Relaxed structures from a DFT study of randomly placed Al atoms on Ni sites in Ni2Al3 (P-3m1); 12.0 per 100 lattice sites, or 30% of the Ni sites

They can include metastable forms, forms that only their symmetry keeps from distorting, and reference structures, such as a clean host or a free molecule. Many lattices were held, and may come from another functional. Learned potentials proposed many of the starting structures, and made any amorphous part.

A periodic cell (144 Al and 56 Ni atoms), relaxed in PBEsol with the lattice free:
200
Lattice="-6.1527 10.7055 4.9544 12.3924 7.1723 0.0322 -2.0879 3.5576 -14.8852" pbc="T T T"
Al 3.917 7.066 -14.614
Ni 1.896 5.865 -14.179
Ni 8.209 9.502 -14.173
Al 8.364 11.736 -13.181
Al 0.001 4.693 -13.092
Al 1.98 8.322 -13.129
Al 6.373 8.352 -13.05
Al 4.055 11.834 -13.14
Al 1.708 13.312 -11.982
Al -2.187 5.876 -11.895
Al 4.304 9.212 -11.76
Al 2.152 6.001 -11.701
Al -0.184 9.391 -11.731
Al -4.268 9.641 -11.699
Al 6.442 12.867 -11.71
Al 8.309 9.474 -11.638
Al 2.13 10.747 -11.586
Ni 2.008 8.451 -10.656
Al -0.083 12 -10.653
Ni -2.082 15.46 -10.697
Ni 4.191 19.099 -10.674
Al -2.23 8.239 -10.648
Ni 6.23 8.157 -10.621
Ni -4.14 11.855 -10.65
Ni 8.346 11.881 -10.643
Al 4.096 12.595 -10.649
Al 5.478 15.066 -10.615
Al -0.021 4.78 -10.549
Al 2.816 15.091 -10.537
Al 6.137 10.635 -10.087
Al 3.965 7.17 -9.923
Al 10.198 10.521 -9.906
Al -6.153 10.756 -9.865
Al 7.982 14.26 -9.88
Al 0.005 14.485 -9.884
Al 2.218 17.867 -9.926
Al 4.082 21.386 -9.898
Al -2.114 10.743 -9.777
Al -4.023 14.183 -9.837
Al 0.076 7.306 -9.731
Al 3.475 9.92 -9.395
Al -2.169 5.885 -9.26
Ni -6.166 13.168 -9.261
Ni -0.049 16.843 -9.345
Ni 1.951 5.863 -9.179
Ni -3.962 9.416 -9.225
Ni 8.141 9.511 -9.166
Al 0.634 9.94 -9.191
Al 2.027 12.736 -9.187
Ni -1.963 13.08 -9.231
Ni 6.023 13.101 -9.16
Ni 4.225 16.659 -9.204
Al 1.82 15.809 -8.282
Al 6.085 8.511 -8.241
Al 7.947 11.759 -8.244
Al -4.105 11.908 -8.209
Al -2.154 15.368 -8.229
Al 6.419 15.695 -8.207
Al 4.172 19.171 -8.232
Al 4.045 14.414 -8.062
Al 0.021 4.595 -7.98
Al 2.084 8.058 -8.005
Al -1.896 8.449 -8.04
Al 4.332 11.794 -7.987
Al -0.167 12.11 -7.933
Al -0.316 16.759 -6.926
Al 6.17 5.989 -6.79
Al 8.454 9.394 -6.797
Al 3.995 9.498 -6.793
Al -6.138 12.925 -6.773
Al 4.192 16.91 -6.81
Al 0.027 2.253 -6.705
Al 1.971 5.817 -6.662
Al -1.943 6.036 -6.732
Al -3.936 9.623 -6.717
Al -2.196 13.111 -6.659
Al 6.149 13.091 -6.691
Al 0.093 9.589 -6.574
Al 2.131 12.783 -6.607
Al 2.08 15.399 -5.814
Al 4.185 4.618 -5.654
Ni 10.389 8.29 -5.728
Ni -4.109 11.879 -5.732
Al 8.313 11.924 -5.679
Ni -2.026 15.5 -5.711
Ni 4.228 19.035 -5.742
Ni -0.071 4.812 -5.564
Ni -1.988 8.269 -5.612
Ni 2.159 8.415 -5.593
Al 6.223 8.424 -5.645
Ni 4.167 11.668 -5.555
Ni -0.05 11.862 -5.604
Al 6.247 15.555 -5.646
Al 0.171 7.214 -5.067
Al -1.946 3.368 -4.951
Al 4.011 7.096 -4.964
Al -0.118 14.111 -4.977
Al 4.193 14.148 -4.991
Al 1.942 3.474 -4.936
Al -2.066 10.691 -4.939
Al -4.031 14.176 -4.904
Al 2.246 17.954 -4.941
Al 8.435 7.284 -4.752
Al -6.134 10.849 -4.844
Al 1.919 10.789 -4.804
Al -4.004 7.261 -4.706
Al 6.203 10.898 -4.521
Ni 4.242 16.597 -4.373
Al 0.03 16.662 -4.366
Ni -4.156 9.552 -4.268
Ni 8.203 9.665 -4.345
Ni -6.199 13.202 -4.292
Ni 2.056 13.233 -4.269
Ni 6.364 13.242 -4.258
Ni 0.022 2.302 -4.223
Al -1.895 5.912 -4.169
Ni 2.124 5.866 -4.227
Ni 0.001 9.49 -4.16
Al 4.074 9.554 -4.169
Ni -2.077 13.021 -4.204
Al 6.24 5.983 -4.111
Al -2.186 15.328 -3.283
Al 4.251 19.024 -3.26
Al 10.474 8.295 -3.221
Al -0.111 11.803 -3.195
Al -4.109 11.875 -3.248
Al 4.084 12.16 -3.227
Al 2.322 15.458 -3.234
Al 0.232 4.687 -3.143
Al 1.891 8.235 -3.136
Al -2.001 8.502 -3.138
Al 6.277 15.567 -3.093
Al 3.969 4.743 -3.036
Al 6.309 8.449 -2.983
Al 8.322 11.938 -3.031
Al 8.438 9.531 -1.884
Al -0.068 2.397 -1.812
Al -2.086 12.877 -1.778
Al 1.822 13.006 -1.847
Al 6.319 13.228 -1.752
Al 4.315 16.738 -1.77
Al 2.083 5.996 -1.652
Al 4.064 9.3 -1.66
Al -4.079 9.544 -1.734
Al 0.021 9.53 -1.678
Al -2.008 6.023 -1.614
Al 5.97 6.085 -1.576
Ni 0.045 4.776 -0.778
Ni -4.096 11.881 -0.774
Ni -2.063 8.327 -0.728
Ni 2.05 8.312 -0.711
Ni 10.293 8.387 -0.725
Ni -0.015 11.868 -0.713
Al 4.035 11.952 -0.739
Al 2.128 15.463 -0.72
Ni 6.265 15.522 -0.71
Ni 4.108 4.803 -0.638
Ni 6.284 8.406 -0.606
Ni 8.314 11.854 -0.642
Al -1.915 3.622 -0.183
Al -6.107 10.693 -0.054
Al 6.216 10.768 -0.135
Al -0.025 7.141 -0.029
Al 8.282 7.134 -0.001
Al -4.088 7.17 -0.003
Al -2.067 10.69 -0.033
Al 2.051 3.702 0.119
Al 4.103 7.189 0.185
Al 1.927 10.666 0.177
Al 4.376 14.389 0.243
Al 0.113 14.065 0.331
Ni 0.076 2.323 0.607
Ni 4.129 9.766 0.596
Ni 2.295 13.154 0.61
Ni -4.072 9.534 0.712
Ni -0.072 9.497 0.734
Al 8.342 9.593 0.67
Ni 6.276 13.089 0.672
Ni -2.047 13.181 0.688
Ni 4.174 16.686 0.74
Ni -2.073 5.925 0.77
Ni 6.274 5.913 0.758
Ni 2.029 5.989 0.775
Al -0.084 4.77 1.609
Al 1.88 8.283 1.647
Al -4.053 11.865 1.632
Al -2.051 8.325 1.687
Al -0.148 11.761 1.73
Al 6.32 15.704 1.714
Al 4.282 12.075 1.817
Al 8.284 12.065 1.765
Al 2.303 15.425 1.818
Al 1.953 12.936 3.072
Al 6.278 13.459 3.074
Al -4.025 9.381 3.173
Al -0.173 9.545 3.176
Al -1.884 13.17 3.21
Al 4.294 16.73 3.219
Al -4.057 11.913 4.223
Al 2.011 15.381 4.281

A periodic cell (144 Al and 56 Ni atoms), relaxed in PBEsol with the lattice free:
200
Lattice="4.0871 -7.1091 9.8996 -12.3361 -7.1414 0.0077 6.1734 -10.7104 -9.9504" pbc="T T T"
Al -6.118 -17.807 -9.865
Ni -2.054 -15.421 -9.218
Ni 4.109 -11.903 -9.163
Al -4.125 -16.646 -8.256
Al 4.149 -9.784 -8.178
Al 2.165 -13.205 -8.139
Al -4.132 -18.978 -6.777
Al -2.099 -15.642 -6.804
Al -6.064 -15.433 -6.784
Al 2.043 -15.487 -6.692
Al 4.146 -12.11 -6.725
Al 0.294 -11.885 -6.651
Ni -4.133 -16.669 -5.8
Ni -0.02 -16.631 -5.76
Al -1.954 -13.089 -5.811
Ni 6.211 -13.099 -5.817
Ni 2.121 -13.115 -5.662
Ni -6.016 -12.933 -5.724
Al 4.083 -9.592 -5.634
Ni 0.044 -9.545 -5.624
Al -4.194 -14.384 -5.086
Al -8.18 -14.181 -5.106
Al -2.064 -17.82 -5.028
Al 4.167 -14.292 -4.987
Al -6.04 -17.932 -4.892
Al 0.097 -7.148 -4.915
Al 0.135 -14.368 -4.805
Al -2.003 -10.634 -4.836
Al 1.975 -10.845 -4.664
Ni -4.029 -19.04 -4.359
Ni -2.078 -15.388 -4.389
Ni 6.234 -15.412 -4.357
Ni -0.031 -19.013 -4.29
Ni -6.27 -15.536 -4.347
Ni 2.121 -15.48 -4.285
Ni -0.168 -12.034 -4.321
Ni -8.233 -11.88 -4.288
Al -4.32 -11.839 -4.293
Ni 4.19 -11.842 -4.337
Ni 2.16 -8.41 -4.305
Ni -2.002 -8.344 -4.179
Al 2.168 -6.112 -3.463
Al -2.084 -20.233 -3.371
Al -4.146 -16.52 -3.378
Al 6.359 -13.176 -3.448
Al -0.02 -16.743 -3.347
Al 3.956 -16.683 -3.282
Al -6.324 -13.325 -3.274
Al -2.185 -13.223 -3.297
Al 2.232 -13.136 -3.224
Al 0.072 -9.584 -3.241
Al -4.093 -9.437 -3.182
Al -1.772 -6.084 -3.18
Al 4.121 -9.344 -3.121
Al 2.038 -3.542 -2.909
Al 6.047 -15.683 -2.058
Al -4.084 -18.711 -2.002
Al 1.861 -15.472 -1.954
Al 4.714 -11.733 -2.025
Al -1.824 -22.658 -1.935
Al 4.087 -19.026 -1.903
Al -2.079 -15.682 -1.912
Al -0.182 -12.04 -1.936
Al -8.039 -11.896 -1.939
Al -6.133 -8.11 -1.868
Al -0.2 -19.038 -1.826
Al -1.845 -8.471 -1.771
Al 1.96 -8.215 -1.827
Al -0.282 -4.342 -1.811
Al -6.12 -15.497 -1.729
Al -4.556 -11.972 -1.743
Al 2.15 -10.872 -1.631
Ni -0.05 -16.652 -0.872
Al 4.117 -14.129 -0.919
Al 1.904 -5.778 -0.874
Ni 2.093 -20.203 -0.812
Ni -4.097 -16.591 -0.813
Al 8.24 -15.962 -0.753
Al 6.761 -13.366 -0.829
Al -2.331 -13.127 -0.82
Al -8.142 -9.492 -0.776
Al -2.596 -20.483 -0.737
Ni 1.944 -13.195 -0.685
Ni -6.401 -13.123 -0.663
Ni 4.084 -9.652 -0.725
Ni 0.121 -9.624 -0.745
Ni -6.134 -5.984 -0.701
Ni -0.132 -2.186 -0.681
Ni 4.11 -16.635 -0.63
Al -4.126 -9.459 -0.646
Al -2.057 -6.031 -0.627
Al 1.942 -17.87 -0.483
Al -0.079 -14.308 -0.225
Al -0.012 -21.38 -0.058
Al -6.094 -17.796 -0.101
Al 6.256 -17.83 -0.137
Al 4.012 -7.345 -0.059
Al -2.097 -17.786 0.001
Al 1.833 -3.375 0.005
Al -1.929 -10.708 0.101
Al -2.062 -3.463 0.133
Al -4.31 -14.351 0.218
Al -8.184 -6.998 0.161
Al 0.072 -7.33 0.283
Al -6.095 -10.81 0.393
Ni -2.099 -15.303 0.549
Al 3.71 -11.755 0.509
Al -4.249 -7.073 0.506
Ni -2.142 -22.53 0.648
Ni -4.128 -19.099 0.591
Ni -0.003 -18.95 0.598
Al 2.236 -15.435 0.62
Ni -3.97 -11.885 0.622
Al 0.537 -11.663 0.61
Ni -6.191 -8.44 0.636
Ni -0.023 -4.908 0.587
Al 4.068 -19.043 0.664
Al 5.925 -15.342 0.655
Al -8.348 -11.963 0.656
Al 2.077 -9.239 0.702
Ni -10.174 -8.296 0.686
Ni -2.174 -8.304 0.692
Ni -4.038 -4.754 0.711
Ni -6.25 -15.495 0.76
Al -0.114 -16.568 1.537
Al -4.109 -21.409 1.559
Al 1.904 -20.295 1.572
Al -1.791 -20.129 1.728
Al -4.246 -16.81 1.688
Al -1.891 -13.031 1.699
Al 5.991 -12.761 1.683
Al 0.02 -2.314 1.736
Al -6.218 -13.152 1.779
Al -0.301 -9.472 1.842
Al -8.222 -9.372 1.842
Al 1.937 -5.941 1.806
Al -6.196 -5.766 1.761
Al 4.146 -16.726 1.91
Al 2.118 -13.188 1.932
Al -4.112 -9.505 1.919
Al 4.375 -9.538 1.861
Al -2.039 -5.821 1.901
Al -3.991 -19.183 3.049
Al 0.072 -18.861 3.005
Al -2.39 -15.452 2.961
Al -4.151 -11.906 3.033
Al -6.035 -15.332 3.197
Al 6.046 -15.318 3.228
Al 0.203 -11.931 3.23
Al -6.175 -8.195 3.2
Al -2.204 -8.175 3.247
Al 2.183 -8.198 3.164
Al -0.011 -4.691 3.19
Al 2.209 -15.415 3.295
Al 4.054 -11.951 3.307
Al -8.232 -11.861 3.257
Al -0.111 -16.407 4.116
Ni 6.18 -12.982 4.065
Al -1.972 -13.083 4.248
Ni -6.062 -13.014 4.212
Ni -8.261 -9.473 4.176
Ni 2.067 -5.938 4.173
Al -5.731 -17.721 4.33
Ni 2.104 -13.066 4.327
Ni -4.107 -9.604 4.307
Al 0.117 -9.474 4.334
Ni -2.059 -5.934 4.251
Al 4.181 -9.575 4.433
Al -2.418 -17.657 4.565
Al -10.246 -10.696 4.809
Al -6.284 -10.58 4.755
Al -4.174 -14.449 4.885
Al -8.191 -14.138 4.901
Al -4.151 -7.125 4.932
Al -0.004 -6.963 5.096
Al -2.085 -10.539 5.235
Al 0.156 -14.088 5.426
Ni -1.932 -15.325 5.479
Al 2.115 -10.783 5.547
Ni -8.178 -11.858 5.642
Al -4.207 -11.877 5.623
Ni 1.991 -8.324 5.635
Ni -6.233 -15.587 5.704
Ni 4.272 -11.813 5.749
Ni -0.076 -11.729 5.659
Ni -1.987 -8.252 5.655
Al -3.921 -16.552 6.468
Al -6.214 -13.173 6.649
Al 2.155 -5.892 6.579
Al -4.24 -9.318 6.732
Al -2.02 -12.883 6.836
Al -0.006 -9.398 6.869
Al 3.966 -8.984 6.884
Al 0.028 -11.775 8.15
Al -6.226 -15.287 8.196
Al -4.213 -11.849 8.232
Al 1.944 -8.205 8.242
Ni -6.17 -13.04 9.159
Ni -0.12 -9.439 9.276
Al -2.077 -10.8 9.721

A periodic cell (144 Al and 56 Ni atoms), relaxed in PBEsol with the lattice free:
200
Lattice="4.0728 -7.1404 9.9481 10.2433 -3.5348 -9.9481 10.2684 10.7327 4.9541" pbc="T T T"
Al 12.223 -2.213 -8.154
Al 10.379 -1.252 -6.704
Ni 12.339 -2.381 -5.745
Ni 14.383 1.393 -5.653
Al 8.142 -1.851 -5.554
Al 12.403 -0.087 -5.088
Al 10.328 -3.463 -4.799
Ni 18.405 6.081 -4.382
Ni 12.28 -4.776 -4.315
Ni 14.404 -1.193 -4.293
Al 16.243 2.5 -4.334
Al 5.959 -1.227 -4.168
Ni 10.15 -1.138 -4.202
Al 12.576 2.397 -4.229
Al 12.329 -2.235 -3.299
Al 8.285 0.13 -3.259
Al 20.546 4.998 -3.309
Al 18.411 1.09 -3.204
Al 10.358 -5.914 -3.098
Al 8.315 -2.638 -3.056
Al 10.851 0.895 -3.119
Al 14.507 0.941 -3.113
Al 16.409 4.848 -3.144
Al 10.308 3.565 -2.555
Al 8.121 -4.977 -1.922
Al 12.385 -4.528 -1.901
Al 14.398 -1.324 -1.88
Al 14.297 5.732 -1.803
Al 18.358 5.978 -1.795
Al 10.257 -1.296 -1.695
Al 6.507 -1.164 -1.742
Al 12.643 2.371 -1.66
Al 16.402 2.447 -1.687
Al 7.848 2.495 -1.63
Ni 12.161 4.625 -0.955
Ni 14.409 -6.047 -0.813
Ni 12.384 -2.306 -0.798
Ni 18.498 1.291 -0.827
Ni 10.029 -5.957 -0.661
Ni 16.346 -2.326 -0.666
Al 4.103 -1.352 -0.698
Ni 14.429 1.077 -0.654
Al 10.15 1.34 -0.738
Ni 16.38 4.769 -0.75
Al 20.51 4.792 -0.717
Al 12.228 -6.827 -0.563
Al 5.772 -3.586 -0.63
Al 5.588 0.959 -0.577
Ni 8.106 -2.516 -0.549
Al 14.381 -3.664 -0.223
Al 10.3 -3.518 -0.191
Al 16.558 0.072 -0.241
Al 12.291 0.043 -0.126
Al 12.201 6.912 -0.057
Al 0.089 -0.057 -0.017
Al 14.326 3.579 0.048
Al 8.156 0.039 0.139
Al 18.34 3.548 0.119
Al 16.486 6.978 0.167
Al 10.215 3.704 0.278
Al 14.178 -8.181 0.648
Al 7.997 -4.667 0.635
Ni 12.281 -4.624 0.571
Ni 18.466 -1.119 0.648
Ni 20.52 2.547 0.585
Ni 18.602 5.933 0.629
Ni 16.399 -4.724 0.674
Al 14.451 -1.175 0.664
Ni 2.13 -1.106 0.724
Ni 10.238 -1.057 0.705
Ni 12.231 2.378 0.719
Ni 16.342 2.366 0.72
Ni 14.317 5.943 0.669
Ni 10.181 5.988 0.689
Ni 4.116 2.355 0.768
Ni 8.256 2.421 0.765
Al 6.215 -1.472 0.864
Al 14.262 -5.732 1.606
Al 12.133 -2.257 1.604
Al 18.369 1.248 1.592
Al 12.273 4.711 1.642
Al 4.185 0.012 1.728
Al 14.277 1.383 1.748
Al 16.325 4.635 1.698
Al 8.164 4.823 1.737
Al 10.25 -5.689 1.789
Al 3.937 -2.675 1.765
Al 16.549 -2.493 1.822
Al 10.302 1.266 1.844
Al 12.29 -9.593 1.85
Al 8.489 -2.315 1.871
Al 6.368 1.46 1.91
Al 14.306 7.992 2.031
Al 10.031 -8.437 3.042
Al 16.365 -5.065 3.043
Al 12.332 -4.516 2.951
Al 18.381 -0.905 3.041
Al 20.339 2.371 2.952
Al 14.246 5.556 3.134
Al 6.161 5.927 3.058
Al 10.269 5.883 3.061
Al 12.044 9.483 3.082
Al 7.996 -4.608 3.231
Al 2.156 -1.14 3.212
Al 10.222 -0.987 3.232
Al 14.488 -0.948 3.196
Al 16.339 2.319 3.166
Al 4.155 2.452 3.239
Al 12.297 2.456 3.248
Al 8.321 2.494 3.282
Al 6.19 -1.18 3.378
Al 22.499 1.233 4.148
Ni 6.133 -6.037 4.221
Al 18.009 -3.242 4.206
Ni 4.092 -2.407 4.228
Ni 8.228 -2.341 4.239
Al 12.37 -2.26 4.249
Al 20.415 -2.195 4.202
Ni 6.16 1.185 4.248
Ni 14.346 1.231 4.192
Ni 18.477 1.227 4.158
Ni 16.345 4.794 4.175
Ni 10.324 8.272 4.201
Al 11.097 -6.346 4.26
Al 14.02 -6.065 4.29
Ni 10.258 1.234 4.253
Ni 12.207 4.834 4.274
Ni 8.188 4.876 4.312
Al 14.82 -3.322 4.478
Al 8.313 -6.866 4.608
Al 12.579 7.25 4.59
Al 18.251 3.535 4.681
Al 8.257 7.229 4.749
Al 6.192 3.485 4.85
Al 16.368 0.032 4.909
Al 8.217 0.065 4.948
Al 10.25 3.518 4.936
Al 10.148 -3.557 4.985
Al 6.118 -3.507 5.012
Al 4.126 -0.012 4.99
Al 14.324 3.538 4.961
Al 2.196 -3.641 5.08
Al 12.291 0.206 5.061
Al 20.383 0.13 5.345
Al 20.529 2.647 5.542
Ni 14.255 -1.199 5.649
Ni 18.473 -1.204 5.567
Ni 10.301 -1.15 5.642
Ni 16.363 2.385 5.611
Al 10.385 6.042 5.609
Ni 4.174 -4.843 5.669
Ni 8.128 -4.639 5.684
Al 12.513 -4.546 5.744
Ni 6.172 -1.141 5.728
Ni 8.222 2.403 5.712
Ni 12.295 2.457 5.702
Ni 14.335 5.887 5.652
Al 16.433 -2.127 6.514
Al 6.24 -5.847 6.646
Al 18.21 1.118 6.613
Al 14.296 1.233 6.646
Al 9.987 -5.792 6.697
Al 4.155 -2.328 6.669
Al 8.209 -2.168 6.655
Al 6.229 1.189 6.697
Al 10.24 1.223 6.697
Al 12.482 4.672 6.736
Al 16.24 4.725 6.673
Al 12.167 -2.084 6.864
Al 4.221 -4.761 8.008
Al 16.256 2.423 7.983
Al 8.204 -4.353 8.085
Al 6.19 -1.169 8.167
Al 10.175 -1.097 8.214
Al 14.299 -1.009 8.175
Al 8.248 2.327 8.176
Al 12.252 2.361 8.16
Al 10.291 5.805 8.158
Al 14.383 5.942 8.213
Ni 10.247 1.217 9.146
Ni 12.282 4.796 9.137
Al 6.722 -6.199 9.249
Ni 8.232 -2.274 9.186
Ni 12.281 -2.346 9.235
Ni 14.412 1.239 9.185
Al 18.403 1.085 9.253
Al 14.249 3.609 9.739
Al 6.257 -3.481 9.929
Al 8.191 0.049 9.898
Al 12.251 0.029 9.856
Al 10.25 3.59 9.885
Al 10.221 -3.449 10.05
Al 16.476 2.384 10.524
Ni 12.309 2.387 10.598
Ni 10.209 -1.112 10.655
Al 10.241 1.246 11.53
Al 12.321 4.736 11.51
Al 8.233 -2.36 11.633
Al 14.208 1.067 11.604
Al 12.411 2.362 12.997

A periodic cell (120 Al and 80 Ni atoms), relaxed in PBEsol with the lattice free:
200
Lattice="-6.0012 10.3895 4.8625 12.0059 6.9292 -0.0019 -1.9941 3.4566 -14.5653" pbc="T T T"
Ni 2.007 5.767 -13.858
Ni 8.01 9.231 -13.858
Al 0.006 4.612 -12.857
Al -1.994 8.074 -12.855
Al 2.007 8.075 -12.856
Al 6.008 8.076 -12.858
Al 4.009 11.539 -12.856
Al 8.01 11.54 -12.857
Al -1.995 5.766 -11.417
Al 2.006 5.767 -11.419
Al -3.995 9.229 -11.415
Al 0.006 9.23 -11.417
Al 4.008 9.231 -11.418
Al 8.009 9.232 -11.42
Al 2.008 12.693 -11.416
Al 6.009 12.694 -11.418
Ni 0.006 4.614 -10.418
Ni -1.994 8.076 -10.416
Ni 2.008 8.077 -10.418
Ni 6.009 8.078 -10.419
Ni -3.994 11.538 -10.414
Ni 0.008 11.539 -10.416
Ni 4.009 11.54 -10.417
Ni 8.011 11.542 -10.419
Ni -1.992 15.002 -10.413
Ni 2.01 15.003 -10.415
Ni 6.011 15.004 -10.417
Ni 4.011 18.467 -10.414
Al -1.996 3.459 -9.709
Al -3.995 6.921 -9.707
Al 0.006 6.922 -9.709
Al 4.007 6.923 -9.71
Al -5.995 10.384 -9.705
Al -1.994 10.385 -9.707
Al 2.008 10.386 -9.708
Al 6.009 10.387 -9.709
Al -3.994 13.847 -9.704
Al 0.008 13.848 -9.706
Al 4.009 13.849 -9.707
Al 2.009 17.312 -9.705
Ni -1.996 5.768 -9
Ni 2.006 5.769 -9.002
Ni -3.996 9.231 -8.998
Ni 0.006 9.231 -8.999
Ni 4.007 9.232 -9.001
Ni 8.009 9.233 -9.003
Ni -5.996 12.693 -8.996
Ni -1.994 12.694 -8.997
Ni 2.007 12.695 -8.999
Ni 6.009 12.696 -9
Ni 0.007 16.157 -8.997
Ni 4.009 16.158 -8.998
Al 0.004 4.614 -8.001
Al -1.996 8.076 -7.999
Al 2.006 8.077 -8.001
Al 6.007 8.078 -8.002
Al -3.996 11.539 -7.997
Al 0.005 11.54 -7.998
Al 4.007 11.541 -8
Al 8.009 11.542 -8.002
Al -1.994 15.002 -7.996
Al 2.007 15.003 -7.998
Al 6.009 15.004 -7.999
Al 4.009 18.467 -7.997
Al 0.003 2.306 -6.564
Al -1.997 5.768 -6.562
Al 2.004 5.769 -6.563
Al 6.006 5.77 -6.565
Al -3.997 9.231 -6.559
Al 0.005 9.232 -6.561
Al 4.006 9.233 -6.562
Al 8.008 9.234 -6.564
Al -5.996 12.693 -6.557
Al -1.995 12.694 -6.559
Al 2.006 12.695 -6.56
Al 6.008 12.696 -6.562
Al 0.007 16.158 -6.558
Al 4.008 16.159 -6.56
Ni 0.004 4.615 -5.562
Ni 4.006 4.616 -5.564
Ni -1.995 8.078 -5.56
Ni 2.006 8.079 -5.562
Ni 6.007 8.08 -5.563
Ni 10.009 8.081 -5.565
Ni -3.995 11.54 -5.558
Ni 0.006 11.541 -5.56
Ni 4.007 11.542 -5.561
Ni 8.009 11.544 -5.563
Ni -1.994 15.004 -5.557
Ni 2.008 15.005 -5.559
Ni 6.009 15.006 -5.561
Ni 4.009 18.468 -5.558
Al -1.998 3.461 -4.854
Al 2.004 3.462 -4.855
Al -3.997 6.923 -4.852
Al 0.004 6.924 -4.853
Al 4.006 6.925 -4.855
Al 8.007 6.926 -4.856
Al -1.996 10.387 -4.85
Al 2.006 10.388 -4.852
Al 6.007 10.389 -4.854
Al 4.007 13.851 -4.852
Al -5.997 10.386 -4.849
Al -3.996 13.849 -4.848
Al 0.006 13.85 -4.85
Al 2.007 17.314 -4.849
Ni 0.002 2.307 -4.147
Ni -1.998 5.77 -4.144
Ni 2.004 5.771 -4.146
Ni 6.005 5.772 -4.148
Ni -3.997 9.232 -4.142
Ni 0.004 9.233 -4.143
Ni 4.005 9.234 -4.145
Ni 8.007 9.235 -4.147
Ni -5.997 12.695 -4.14
Ni -1.996 12.696 -4.141
Ni 2.006 12.697 -4.143
Ni 6.007 12.698 -4.145
Ni 0.006 16.159 -4.141
Ni 4.007 16.16 -4.142
Al 0.002 4.616 -3.145
Al 4.003 4.617 -3.147
Al -1.998 8.078 -3.143
Al 2.004 8.079 -3.145
Al 6.005 8.08 -3.146
Al 10.006 8.081 -3.148
Al -3.998 11.541 -3.141
Al 0.004 11.542 -3.142
Al 4.005 11.543 -3.144
Al 8.007 11.544 -3.146
Al -1.996 15.004 -3.14
Al 2.006 15.005 -3.142
Al 6.007 15.006 -3.144
Al 4.007 18.468 -3.141
Al 0.001 2.308 -1.708
Al -1.999 5.77 -1.706
Al 2.002 5.771 -1.707
Al 6.004 5.772 -1.709
Al -3.999 9.233 -1.703
Al 0.003 9.234 -1.705
Al 4.004 9.235 -1.707
Al 8.006 9.236 -1.708
Al -1.997 12.696 -1.703
Al 2.005 12.697 -1.704
Al 6.006 12.698 -1.706
Al 4.006 16.16 -1.704
Ni 0.002 4.617 -0.707
Ni 4.004 4.618 -0.708
Ni -1.997 8.08 -0.704
Ni 2.004 8.081 -0.706
Ni 6.005 8.082 -0.708
Ni 10.006 8.083 -0.709
Ni -3.997 11.542 -0.702
Ni 0.004 11.543 -0.704
Ni 4.006 11.544 -0.705
Ni 8.007 11.545 -0.707
Ni 2.006 15.007 -0.703
Ni 6.007 15.008 -0.705
Al 0 0 0
Al -2 3.463 0.003
Al 2.002 3.464 0.001
Al 6.003 3.465 -0.001
Al -3.999 6.925 0.005
Al 0.002 6.926 0.003
Al 4.003 6.927 0.001
Al 8.005 6.928 0
Al -5.999 10.387 0.007
Al -1.998 10.389 0.005
Al 2.004 10.39 0.004
Al 6.005 10.391 0.002
Al 0.004 13.852 0.006
Al 4.005 13.853 0.004
Ni 0 2.309 0.709
Ni -2 5.772 0.712
Ni 2.001 5.773 0.71
Ni 6.003 5.774 0.708
Ni -4 9.234 0.714
Ni 0.002 9.235 0.712
Ni 4.003 9.236 0.711
Ni 8.004 9.237 0.709
Ni -1.998 12.698 0.714
Ni 2.004 12.699 0.713
Ni 6.005 12.7 0.711
Ni 4.005 16.162 0.714
Al -2 8.08 1.713
Al 2.002 8.081 1.711
Al -4 11.543 1.715
Al 0.002 11.544 1.713
Al 4.003 11.545 1.712
Al 8.004 11.546 1.71
Al 2.003 15.007 1.714
Al 6.005 15.008 1.712
Al 6.004 12.7 3.15
Al -4.001 9.235 3.153
Al 0.001 9.236 3.151
Al -1.999 12.698 3.153
Al 2.002 12.699 3.152
Al 4.004 16.163 3.152
Ni -3.999 11.544 4.154
Ni 2.004 15.009 4.153
